Relaxed structures: K2BaMo2O8

A uniaxial stress strained K2BaMo2O8 along [1-100]. Positive strain is tensile. The atoms and the rest of the lattice relaxed, so that the only stress is the imposed one.

K2BaMo2O8 (R-3m), -2% uniaxial strain along [1-100], relaxed in r2SCAN:
{"group": "C2/m", "cell": {"a": 10.184, "b": 6.051, "c": 7.921, "beta": 115.25}, "sites": [["Ba", "2a", 0, 0, 0], ["K", "4i", 0.1956, 0, 0.5901], ["Mo", "4i", 0.0951, 0.5, 0.7872], ["O", "4i", 0.1816, 0.5, 0.0336], ["O", "4i", 0.2308, 0.5, 0.7042], ["O", "8j", 0.0132, 0.2596, 0.2906]]}

K2BaMo2O8 (R-3m), -2% uniaxial strain along [1-100], relaxed in PBEsol:
{"group": "C2/m", "cell": {"a": 10.154, "b": 6.034, "c": 7.876, "beta": 115.42}, "sites": [["Ba", "2a", 0, 0, 0], ["K", "4i", 0.1956, 0, 0.5891], ["Mo", "4i", 0.096, 0.5, 0.7893], ["O", "4i", 0.1839, 0.5, 0.0373], ["O", "4i", 0.2318, 0.5, 0.7054], ["O", "8j", 0.0131, 0.2586, 0.2885]]}

K2BaMo2O8 (R-3m), -1% uniaxial strain along [1-100], relaxed in r2SCAN:
{"group": "C2/m", "cell": {"a": 10.288, "b": 6.026, "c": 7.927, "beta": 115.58}, "sites": [["Ba", "2a", 0, 0, 0], ["K", "4i", 0.1961, 0, 0.5896], ["Mo", "4i", 0.0955, 0.5, 0.7874], ["O", "4i", 0.1801, 0.5, 0.0343], ["O", "4i", 0.2307, 0.5, 0.7062], ["O", "8j", 0.0122, 0.2588, 0.2911]]}

K2BaMo2O8 (R-3m), -1% uniaxial strain along [1-100], relaxed in PBEsol:
{"group": "C2/m", "cell": {"a": 10.258, "b": 6.008, "c": 7.88, "beta": 115.71}, "sites": [["Ba", "2a", 0, 0, 0], ["K", "4i", 0.1959, 0, 0.5885], ["Mo", "4i", 0.0963, 0.5, 0.7895], ["O", "4i", 0.1817, 0.5, 0.0379], ["O", "4i", 0.232, 0.5, 0.7077], ["O", "8j", 0.012, 0.2578, 0.2892]]}

K2BaMo2O8 (R-3m), +1% uniaxial strain along [1-100], relaxed in r2SCAN:
{"group": "C2/m", "cell": {"a": 10.496, "b": 5.978, "c": 7.937, "beta": 116.18}, "sites": [["Ba", "2a", 0, 0, 0], ["K", "4i", 0.1965, 0, 0.5884], ["Mo", "4i", 0.0963, 0.5, 0.788], ["O", "4i", 0.1768, 0.5, 0.0356], ["O", "4i", 0.2307, 0.5, 0.7103], ["O", "8j", 0.0102, 0.2573, 0.2921]]}

K2BaMo2O8 (R-3m), +1% uniaxial strain along [1-100], relaxed in PBEsol:
{"group": "C2/m", "cell": {"a": 10.465, "b": 5.959, "c": 7.885, "beta": 116.23}, "sites": [["Ba", "2a", 0, 0, 0], ["K", "4i", 0.1957, 0, 0.5872], ["Mo", "4i", 0.097, 0.5, 0.7901], ["O", "4i", 0.1776, 0.5, 0.0393], ["O", "4i", 0.2323, 0.5, 0.7124], ["O", "8j", 0.0098, 0.2561, 0.2904]]}

K2BaMo2O8 (R-3m), +2% uniaxial strain along [1-100], relaxed in r2SCAN:
{"group": "C2/m", "cell": {"a": 10.6, "b": 5.957, "c": 7.94, "beta": 116.44}, "sites": [["Ba", "2a", 0, 0, 0], ["K", "4i", 0.1963, 0, 0.5879], ["Mo", "4i", 0.0968, 0.5, 0.7883], ["O", "4i", 0.1752, 0.5, 0.0362], ["O", "4i", 0.2309, 0.5, 0.7124], ["O", "8j", 0.009, 0.2567, 0.2925]]}

K2BaMo2O8 (R-3m), +2% uniaxial strain along [1-100], relaxed in PBEsol:
{"group": "C2/m", "cell": {"a": 10.569, "b": 5.937, "c": 7.884, "beta": 116.43}, "sites": [["Ba", "2a", 0, 0, 0], ["K", "4i", 0.1951, 0, 0.5865], ["Mo", "4i", 0.0975, 0.5, 0.7905], ["O", "4i", 0.1756, 0.5, 0.0399], ["O", "4i", 0.2326, 0.5, 0.7148], ["O", "8j", 0.0084, 0.2553, 0.2909]]}

K2BaMo2O8 (R-3m), +2% uniaxial strain along [1-100], other dimensions held, relaxed in r2SCAN:
{"group": "C2/m", "cell": {"a": 10.6, "b": 6.0, "c": 7.964, "beta": 116.34}, "sites": [["Ba", "2a", 0, 0, 0], ["K", "4i", 0.1958, 0, 0.5875], ["Mo", "4i", 0.0968, 0.5, 0.7891], ["O", "4i", 0.176, 0.5, 0.036], ["O", "4i", 0.2307, 0.5, 0.7128], ["O", "8j", 0.0088, 0.258, 0.291]]}

K2BaMo2O8 (R-3m), +2% uniaxial strain along [1-100], other dimensions held, relaxed in PBEsol:
{"group": "C2/m", "cell": {"a": 10.569, "b": 5.982, "c": 7.913, "beta": 116.44}, "sites": [["Ba", "2a", 0, 0, 0], ["K", "4i", 0.1951, 0, 0.5862], ["Mo", "4i", 0.0975, 0.5, 0.7915], ["O", "4i", 0.1768, 0.5, 0.04], ["O", "4i", 0.2321, 0.5, 0.7151], ["O", "8j", 0.0086, 0.2568, 0.2891]]}
